Relaxed structures from a DFT study of these cases:
- the reaction Ni(PEt3)* + PEt3(g) → Ni(PEt3)2* at a top Ni atom (originally bonded to 5 Cl) on NiCl2(10-14)
- the reaction Ni(PEt3)2* + 2 Cl* → Ni vacancy + NiCl2(PEt3)2(g) at a top Ni atom (originally bonded to 5 Cl) on NiCl2(10-14)
- the reaction Ni* + 2 Cl* → Ni vacancy + NiCl2(g) at a top Ni atom (originally bonded to 5 Cl) on NiCl2(10-14)
- the reaction Ni* + 2 Cl* + 2 PEt3(g) → Ni vacancy + NiCl2(PEt3)2(g) at a top Ni atom (originally bonded to 5 Cl) on NiCl2(10-14)
- the etch reaction NiCl2(s) + 2 PEt3(g) → NiCl2(PEt3)2(g) of bulk NiCl2 (R-3m)
- a top Ni atom (originally bonded to 5 Cl) carrying 1 PEt3 on NiCl2(10-14)
- a top Ni atom (originally bonded to 5 Cl) carrying 2 PEt3 on NiCl2(10-14)

They can include metastable forms and reference structures, such as a clean host or a free molecule. Learned potentials proposed many of the starting structures, and made any amorphous part.

A slab (C12Cl48H30Ni24P2, net moment 48 μB), relaxed in r2SCAN+rVV10 with the first 18 atoms held:
116
Lattice="12.4831 0 0 -4.6805 11.5724 0 0 0 27.5" pbc="T T F"
Cl 9.55 1.821 6
Cl 6.689 3.749 6
Cl 3.828 5.678 6
Cl 0.968 7.607 6
Cl -1.893 9.536 6
Cl 7.73 11.464 6
Cl 4.924 1.132 6.312
Cl 2.064 3.06 6.312
Cl -0.797 4.989 6.312
Cl 8.825 6.918 6.312
Cl 5.965 8.847 6.312
Cl 3.104 10.775 6.312
Ni 7.295 1.563 6.384
Ni 4.435 3.492 6.384
Ni 1.574 5.42 6.384
Ni -1.287 7.349 6.384
Ni 8.336 9.278 6.384
Ni 5.475 11.207 6.384
Ni 4.869 1.05 8.704
Cl 7.224 1.46 8.703
Ni 1.995 2.974 8.717
Cl 4.368 3.385 8.701
Ni -0.863 4.898 8.735
Cl 1.507 5.318 8.7
Ni 8.768 6.823 8.728
Cl -1.357 7.249 8.7
Ni 5.911 8.76 8.716
Cl 8.26 9.172 8.699
Cl 0.7 10.282 8.742
Ni 3.055 10.699 8.71
Cl 5.407 11.099 8.702
Cl 2.516 0.634 8.751
Cl -0.342 2.577 8.764
Cl 9.27 4.512 8.785
Cl 6.407 6.423 8.789
Cl 3.556 8.358 8.763
Ni 2.472 0.59 11.127
Cl 4.831 0.974 11.095
Cl 1.979 2.9 11.089
Cl -0.872 4.869 11.117
Cl 8.716 6.795 11.105
Ni 3.522 8.308 11.134
Cl 5.861 8.713 11.118
Ni 0.652 10.223 11.104
Cl 3.002 10.628 11.109
Cl 0.128 0.144 11.22
Cl 9.757 2.144 11.199
Ni -0.438 2.515 11.178
Ni 9.258 4.411 11.214
Cl 4.023 5.97 11.234
Ni 6.395 6.382 11.177
Cl 1.164 7.877 11.195
Cl -1.707 9.805 11.189
Cl 6.854 4.04 11.349
Ni 0.139 0.169 13.529
Cl -0.246 2.449 13.524
Cl 9.187 4.568 13.546
Ni 3.995 5.907 13.542
Ni 1.113 7.816 13.503
Ni -1.743 9.751 13.501
Cl 0.613 10.176 13.517
Cl 2.52 0.528 13.567
Cl 6.327 6.427 13.626
Cl 3.474 8.266 13.58
Ni 6.942 4.129 13.694
Cl 4.647 3.768 14.046
Cl 1.736 5.654 13.995
Cl -1.122 7.572 13.991
Cl 8.519 9.537 14.028
Cl 5.724 11.369 14.163
H 2.849 10.441 15.08
H -1.152 4.392 15.197
Cl 7.468 2.434 15.332
Ni 9.488 1.376 15.517
H 1.416 3.327 15.61
H 0.318 1.077 15.851
C 2.541 10.616 16.114
H 1.807 11.423 16.066
H 1.043 9.069 16.167
H 5.13 9.335 16.178
C -1.269 4.321 16.279
H -2.458 6.112 16.298
H 9.065 4.646 16.409
H 2.404 2.189 16.511
C 1.472 2.757 16.536
C 0.294 1.8 16.671
P 11.079 2.541 16.689
H -0.351 4.714 16.724
C 9.993 5.115 16.738
H 2.639 8.507 16.66
C 1.946 9.348 16.717
H 7.036 10.76 16.824
P 4.019 11.295 16.939
C 5.111 9.838 17.149
H 1.527 3.46 17.369
H 0.368 1.211 17.591
C 6.53 10.171 17.588
H 7.108 9.257 17.731
H 9.959 5.219 17.825
H 1.654 9.483 17.761
H 4.626 9.162 17.861
H 6.194 0.961 18.182
H 7.485 2.14 18.274
C 10.702 2.555 18.489
H 6.55 10.727 18.53
C 8.134 0.095 18.646
H 9.683 2.932 18.609
C 7.106 1.22 18.721
H 10.686 1.507 18.796
H -0.751 4.387 19.065
H 3.043 10.74 19.058
H 9.014 0.335 19.246
H 0.207 2.925 19.29
C -0.801 3.338 19.358
H 6.837 1.424 19.758
H -1.105 3.298 20.405

A molecule (C12Cl2H30NiP2), relaxed in r2SCAN+rVV10:
47
C12Cl2H30NiP2
Ni -0.239 0.026 -0.041
Cl -0.488 -2.029 -0.65
Cl -0.252 2.108 0.523
P -0.618 -0.431 2.075
C -0.686 -2.184 2.604
C 0.661 -2.898 2.61
C -2.245 0.213 2.615
C -3.405 -0.393 1.832
C 0.559 0.358 3.242
C 2.004 0.378 2.752
H -1.142 -2.204 3.6
H -1.367 -2.686 1.914
H 1.33 -2.487 3.366
H 1.145 -2.821 1.636
H 0.525 -3.958 2.832
H -2.35 0.029 3.689
H -2.2 1.293 2.462
H -4.351 0.056 2.137
H -3.481 -1.47 1.987
H -3.276 -0.223 0.761
H 0.467 -0.156 4.205
H 0.203 1.381 3.38
H 2.652 0.846 3.495
H 2.075 0.951 1.827
H 2.385 -0.624 2.556
P 0.198 0.475 -2.147
C 0.66 2.188 -2.609
C 2.05 2.616 -2.149
C 1.511 -0.574 -2.886
C 2.678 -0.864 -1.946
C -1.253 0.151 -3.214
C -2.462 1.001 -2.836
H 0.571 2.263 -3.699
H -0.094 2.839 -2.165
H 2.833 2.052 -2.659
H 2.21 3.673 -2.367
H 2.162 2.476 -1.074
H 1.024 -1.509 -3.168
H 1.847 -0.086 -3.807
H 3.165 0.049 -1.602
H 2.324 -1.407 -1.071
H 3.429 -1.477 -2.449
H -0.96 0.317 -4.256
H -1.477 -0.911 -3.094
H -2.267 2.066 -2.969
H -2.731 0.843 -1.79
H -3.324 0.74 -3.453

A molecule (C12Cl2H30NiP2), relaxed in r2SCAN+rVV10:
47
C12Cl2H30NiP2
Ni -0.041 0.073 -0.196
Cl 2.039 0.007 0.375
Cl -2.11 0.128 -0.8
P 0.169 2.026 -1.183
C 1.825 2.81 -1.273
C 2.768 2.198 -2.303
C -0.816 3.281 -0.284
C -0.401 3.415 1.178
C -0.483 2.127 -2.896
C -0.178 0.9 -3.752
H 1.664 3.875 -1.479
H 2.259 2.725 -0.276
H 2.413 2.364 -3.321
H 2.876 1.126 -2.14
H 3.757 2.65 -2.221
H -0.728 4.236 -0.813
H -1.854 2.95 -0.357
H -1.034 4.138 1.694
H 0.634 3.747 1.277
H -0.491 2.455 1.69
H -0.087 3.042 -3.348
H -1.563 2.248 -2.798
H -0.584 1.027 -4.757
H -0.635 0.015 -3.308
H 0.892 0.718 -3.842
P -0.267 -1.862 0.828
C 0.42 -1.916 2.531
C 0.165 -0.647 3.34
C 0.663 -3.149 -0.092
C 0.807 -4.509 0.584
C -1.942 -2.589 0.985
C -2.85 -1.889 1.991
H 0.008 -2.798 3.031
H 1.495 -2.071 2.422
H 0.56 -0.756 4.352
H -0.897 -0.416 3.418
H 0.662 0.2 2.869
H 1.642 -2.707 -0.289
H 0.162 -3.244 -1.061
H 1.326 -4.428 1.539
H 1.389 -5.181 -0.049
H -0.157 -4.986 0.764
H -1.824 -3.643 1.251
H -2.382 -2.543 -0.014
H -2.489 -2.018 3.012
H -3.857 -2.308 1.943
H -2.922 -0.823 1.776

A molecule (C12Cl2H30NiP2, net moment 2 μB), relaxed in r2SCAN+rVV10:
47
C12Cl2H30NiP2
Ni -1.27 0.216 -0.826
Cl -2.672 -1.487 -0.908
Cl -1.168 2.259 -1.644
P -1.207 0.558 1.394
C 0.286 1.308 2.157
C 0.496 2.764 1.745
C -2.563 1.737 1.757
C -2.788 2.081 3.226
C -1.588 -0.883 2.456
C -0.629 -2.051 2.268
H 1.136 0.695 1.844
H 0.213 1.214 3.245
H 1.487 3.108 2.044
H 0.394 2.893 0.666
H -0.239 3.415 2.218
H -2.348 2.627 1.161
H -3.46 1.293 1.316
H -3.105 1.211 3.802
H -3.568 2.838 3.32
H -1.886 2.481 3.692
H -1.602 -0.55 3.498
H -2.602 -1.188 2.185
H -0.684 -2.417 1.244
H 0.404 -1.769 2.484
H -0.892 -2.873 2.936
P 0.582 -0.717 -1.695
C 1.422 -2.053 -0.761
C 2.658 -2.664 -1.415
C 0.102 -1.522 -3.27
C -0.732 -0.615 -4.172
C 1.912 0.438 -2.186
C 2.596 1.099 -0.996
H 1.667 -1.649 0.225
H 0.653 -2.811 -0.591
H 3.448 -1.925 -1.552
H 3.06 -3.463 -0.791
H 2.427 -3.094 -2.39
H 1.008 -1.858 -3.783
H -0.477 -2.406 -2.99
H -0.961 -1.124 -5.109
H -0.211 0.313 -4.412
H -1.674 -0.35 -3.691
H 2.632 -0.097 -2.814
H 1.429 1.197 -2.805
H 3.081 0.367 -0.347
H 3.361 1.801 -1.331
H 1.87 1.656 -0.403

A molecule (C12Cl2H30NiP2, net moment 2 μB), relaxed in r2SCAN+rVV10:
47
C12Cl2H30NiP2
Ni -0.954 1.102 -0.11
Cl -2.809 0.764 1.024
Cl -0.261 2.86 -1.239
P 0.659 0.86 1.429
C 2.17 -0.028 0.883
C 3.283 -0.186 1.914
C 1.262 2.5 1.972
C 0.134 3.399 2.473
C 0.156 0.043 2.988
C -0.213 -1.424 2.809
H 1.84 -1.008 0.523
H 2.525 0.513 0.001
H 2.945 -0.746 2.786
H 4.127 -0.726 1.482
H 3.652 0.78 2.257
H 2.026 2.364 2.744
H 1.738 2.95 1.097
H 0.528 4.376 2.753
H -0.362 2.977 3.348
H -0.616 3.548 1.695
H 0.953 0.171 3.727
H -0.715 0.6 3.34
H 0.629 -2.015 2.443
H -0.53 -1.857 3.759
H -1.041 -1.522 2.106
P -0.834 -0.653 -1.508
C -2.226 -0.571 -2.701
C -2.131 0.575 -3.703
C 0.676 -0.908 -2.532
C 1.388 0.345 -3.028
C -1.024 -2.337 -0.794
C -2.4 -2.638 -0.21
H -2.29 -1.538 -3.213
H -3.125 -0.466 -2.088
H -1.317 0.418 -4.411
H -3.056 0.649 -4.277
H -1.961 1.529 -3.202
H 1.353 -1.499 -1.907
H 0.386 -1.556 -3.367
H 0.75 0.956 -3.663
H 1.691 0.983 -2.198
H 2.276 0.068 -3.599
H -0.773 -3.052 -1.586
H -0.251 -2.436 -0.026
H -3.158 -2.682 -0.992
H -2.707 -1.874 0.504
H -2.391 -3.606 0.295
